Relaxed structures: P42/mnm TaO2(110) on Fd-3m Ge(100)

4 cells of TaO2(110) on 5 of Ge(100), with [001] along [001]; the film is strained by +1.1% and −0.9% in the plane and +0.4% along its normal. The learned potential PET-MAD placed the film on the substrate, for up to three pairs of terminations. DFT then relaxed up to 6 Å on each side of the interface, with the rest of the substrate held and the rest of the film rigid, and the same atoms of each slab alone.

The strained slab of P42/mnm TaO2(110) alone (64 O and 32 Ta atoms), relaxed in r2SCAN+rVV10:
96
Lattice="4.0008 4.0008 0 -12.0024 8.0016 0 0 0 26.88" pbc="T T F"
O -2.729 2.485 6.841
O -0.681 4.515 6.84
O -7.673 7.476 6.836
O -5.702 9.488 6.835
O -3.142 4.957 7.911
O -5.204 7.027 7.887
O -0.211 2 7.998
Ta -1.601 3.396 8.036
O -7.177 4.966 7.98
O -1.22 7.013 7.999
O -10.158 7.952 8.039
Ta 0.246 5.548 8.142
Ta -8.742 6.535 8.062
Ta -6.675 8.47 8.108
Ta 3.701 3.881 8.232
O 1.642 4.147 8.217
O -8.057 9.833 8.203
Ta 1.892 2.074 8.316
Ta -5.13 5.051 8.301
Ta -3.244 6.935 8.395
O -2.714 2.595 9.561
O -0.8 4.507 9.559
O -7.637 7.383 9.56
O -5.604 9.453 9.561
O 3.799 3.978 10.139
O -5.214 4.988 10.15
O 1.826 2.021 10.218
O -3.182 7.004 10.238
O -0.636 2.43 11.633
O 1.395 4.366 11.605
O -0.836 6.616 11.643
O -5.538 7.38 11.637
O -9.738 7.557 11.628
O -7.825 9.567 11.598
Ta 0.776 0.956 11.687
Ta -2.765 2.425 11.658
Ta 2.873 3.053 11.71
O -2.743 4.542 11.661
Ta -0.631 4.563 11.659
O -7.661 5.431 11.668
Ta -4.19 5.893 11.734
Ta -7.618 7.55 11.662
Ta -2.192 8.097 11.741
Ta -5.758 9.423 11.663
O 1.814 1.997 13.205
O 3.814 3.998 13.205
O -5.188 4.998 13.205
O -3.187 6.998 13.205
O -2.686 2.498 13.694
O -0.686 4.499 13.694
O -7.687 7.499 13.694
O -5.687 9.5 13.694
Ta 1.813 2.002 15.227
Ta -1.69 3.501 15.151
Ta 3.814 4.002 15.227
Ta -5.188 5.003 15.227
Ta 0.311 5.501 15.151
Ta -8.691 6.501 15.151
Ta -3.188 7.003 15.227
Ta -6.691 8.502 15.151
O -0.267 2.084 15.288
O 1.733 4.085 15.288
O -3.108 4.92 15.279
O -7.269 5.085 15.288
O -1.108 6.92 15.279
O -5.268 7.085 15.288
O -10.11 7.921 15.279
O -8.109 9.921 15.279
O -2.691 2.503 16.705
O -0.691 4.503 16.705
O -7.692 7.504 16.705
O -5.692 9.505 16.705
O 1.824 1.989 17.373
O 3.824 3.99 17.373
O -5.178 4.99 17.373
O -3.177 6.99 17.373
Ta -2.679 2.489 18.549
Ta -0.679 4.489 18.549
Ta -7.68 7.49 18.549
Ta -5.68 9.49 18.549
Ta 0.826 0.985 18.864
Ta 2.826 2.985 18.864
Ta -4.175 5.986 18.864
Ta -2.174 7.986 18.864
O -0.664 2.472 18.979
O -2.692 4.502 18.994
O 1.336 4.472 18.979
O -7.666 5.473 18.979
O -0.692 6.503 18.994
O -9.694 7.503 18.994
O -5.665 7.473 18.979
O -7.693 9.503 18.994
O 1.815 1.996 20.13
O 3.816 3.996 20.13
O -5.186 4.996 20.13
O -3.185 6.997 20.13
